Relaxed structures from a DFT study of anatase TiO2 with 1 Al for Ti and 1 F for O in 8 formula units; lowest arrangement found, stress-free

They can include metastable forms, forms that only their symmetry keeps from distorting, and reference structures, such as a clean host or a free molecule. Many lattices were held, and may come from another functional. Learned potentials proposed many of the starting structures, and made any amorphous part.

A crystal, started in the anatase structure (AlTi7O15F), relaxed in PBEsol with the lattice free:
{"group": "Cm", "cell": {"a": 7.511, "b": 7.524, "c": 9.522, "beta": 90.08}, "sites": [["Al", "2a", 0.2434, 0.5, 0.7557], ["F", "2a", 0.4908, 0.5, 0.7259], ["O", "2a", 0.0028, 0.5, 0.714], ["O", "2a", 0.2423, 0, 0.5524], ["O", "2a", 0.2448, 0.5, 0.9549], ["O", "2a", 0.2492, 0, 0.9599], ["O", "2a", 0.2534, 0.5, 0.5546], ["O", "2a", 0.4942, 0.5, 0.297], ["O", "2a", 0.4967, 0, 0.2961], ["O", "4b", 0.2461, 0.2505, 0.2101], ["O", "4b", 0.247, 0.2513, 0.7917], ["O", "4b", 0.4959, 0.2514, 0.0444], ["O", "4b", 0.4983, 0.2482, 0.4613], ["Ti", "2a", 0.0004, 0.5, 0.5049], ["Ti", "2a", 0.2678, 0, 0.7554], ["Ti", "2a", 0.4931, 0.5, 0.4937], ["Ti", "4b", 0.245, 0.2526, 0.996], ["Ti", "4b", 0.4964, 0.2465, 0.249]]}

A crystal, started in the anatase structure (AlTi7O15F), relaxed in r2SCAN+rVV10 with the lattice free:
{"group": "Cm", "cell": {"a": 7.513, "b": 7.53, "c": 9.49, "beta": 90.13}, "sites": [["Al", "2a", 0.2435, 0.5, 0.7556], ["F", "2a", 0.4902, 0.5, 0.7272], ["O", "2a", 0.0032, 0.5, 0.7149], ["O", "2a", 0.2422, 0, 0.5519], ["O", "2a", 0.2444, 0.5, 0.9546], ["O", "2a", 0.249, 0, 0.96], ["O", "2a", 0.2535, 0.5, 0.5549], ["O", "2a", 0.4945, 0.5, 0.2968], ["O", "2a", 0.4974, 0, 0.2957], ["O", "4b", 0.2461, 0.2504, 0.2105], ["O", "4b", 0.2472, 0.2519, 0.7906], ["O", "4b", 0.4957, 0.2516, 0.0436], ["O", "4b", 0.498, 0.2482, 0.4621], ["Ti", "2a", 0.0016, 0.5, 0.5054], ["Ti", "2a", 0.2678, 0, 0.7554], ["Ti", "2a", 0.4936, 0.5, 0.4942], ["Ti", "4b", 0.2446, 0.253, 0.9955], ["Ti", "4b", 0.4962, 0.2465, 0.2491]]}

A crystal, started in the anatase structure (AlTi7O15F), relaxed in LDA with the lattice free:
{"group": "Cm", "cell": {"a": 7.453, "b": 7.466, "c": 9.432, "beta": 90.11}, "sites": [["Al", "2a", 0.2436, 0.5, 0.7556], ["F", "2a", 0.4913, 0.5, 0.7251], ["O", "2a", 0.0028, 0.5, 0.7147], ["O", "2a", 0.2426, 0, 0.5518], ["O", "2a", 0.2462, 0.5, 0.9552], ["O", "2a", 0.2478, 0, 0.9601], ["O", "2a", 0.2532, 0.5, 0.5544], ["O", "2a", 0.4942, 0.5, 0.2964], ["O", "2a", 0.4968, 0, 0.2961], ["O", "4b", 0.2461, 0.2505, 0.2103], ["O", "4b", 0.2468, 0.2516, 0.7909], ["O", "4b", 0.4958, 0.2503, 0.044], ["O", "4b", 0.4985, 0.2484, 0.4618], ["Ti", "2a", 0.0004, 0.5, 0.5053], ["Ti", "2a", 0.2671, 0, 0.7554], ["Ti", "2a", 0.4934, 0.5, 0.4942], ["Ti", "4b", 0.245, 0.2526, 0.9962], ["Ti", "4b", 0.4964, 0.2467, 0.2493]]}
